Relaxed crystal structures

ZnSe (P63mc), relaxed in r2SCAN+rVV10:
{"group": "P6_3mc", "cell": {"a": 3.987, "c": 26.076}, "sites": [["Zn", "2a", 0, 0, 0], ["Zn", "2b", "1/3", "2/3", 0.1249], ["Zn", "2b", "1/3", "2/3", 0.3752], ["Zn", "2b", "1/3", "2/3", 0.75], ["Se", "2a", 0, 0, 0.0936], ["Se", "2b", "1/3", "2/3", 0.2185], ["Se", "2b", "1/3", "2/3", 0.4688], ["Se", "2b", "1/3", "2/3", 0.8438]]}

SiC (P63mc), relaxed in r2SCAN+rVV10:
{"group": "P6_3mc", "cell": {"a": 3.076, "c": 20.118}, "sites": [["Si", "2a", 0, 0, 0], ["Si", "2b", "1/3", "2/3", 0.1249], ["Si", "2b", "1/3", "2/3", 0.3751], ["Si", "2b", "1/3", "2/3", 0.75], ["C", "2a", 0, 0, 0.0938], ["C", "2b", "1/3", "2/3", 0.2186], ["C", "2b", "1/3", "2/3", 0.4688], ["C", "2b", "1/3", "2/3", 0.844]]}

HgS (P63mc), relaxed in r2SCAN+rVV10:
{"group": "P6_3mc", "cell": {"a": 4.169, "c": 27.228}, "sites": [["Hg", "2a", 0, 0, 0], ["Hg", "2b", "1/3", "2/3", 0.125], ["Hg", "2b", "1/3", "2/3", 0.3751], ["Hg", "2b", "1/3", "2/3", 0.75], ["S", "2a", 0, 0, 0.0938], ["S", "2b", "1/3", "2/3", 0.2188], ["S", "2b", "1/3", "2/3", 0.4688], ["S", "2b", "1/3", "2/3", 0.8439]]}

CdSe (P63mc), relaxed in r2SCAN+rVV10:
{"group": "P6_3mc", "cell": {"a": 4.314, "c": 28.172}, "sites": [["Cd", "2a", 0, 0, 0], ["Cd", "2b", "1/3", "2/3", 0.125], ["Cd", "2b", "1/3", "2/3", 0.375], ["Cd", "2b", "1/3", "2/3", 0.7501], ["Se", "2a", 0, 0, 0.0938], ["Se", "2b", "1/3", "2/3", 0.2188], ["Se", "2b", "1/3", "2/3", 0.4688], ["Se", "2b", "1/3", "2/3", 0.8439]]}

CdS (P63mc), relaxed in r2SCAN+rVV10:
{"group": "P6_3mc", "cell": {"a": 4.139, "c": 27.001}, "sites": [["Cd", "2a", 0, 0, 0], ["Cd", "2b", "1/3", "2/3", 0.125], ["Cd", "2b", "1/3", "2/3", 0.375], ["Cd", "2b", "1/3", "2/3", 0.7501], ["S", "2a", 0, 0, 0.0939], ["S", "2b", "1/3", "2/3", 0.2189], ["S", "2b", "1/3", "2/3", 0.4688], ["S", "2b", "1/3", "2/3", 0.8439]]}
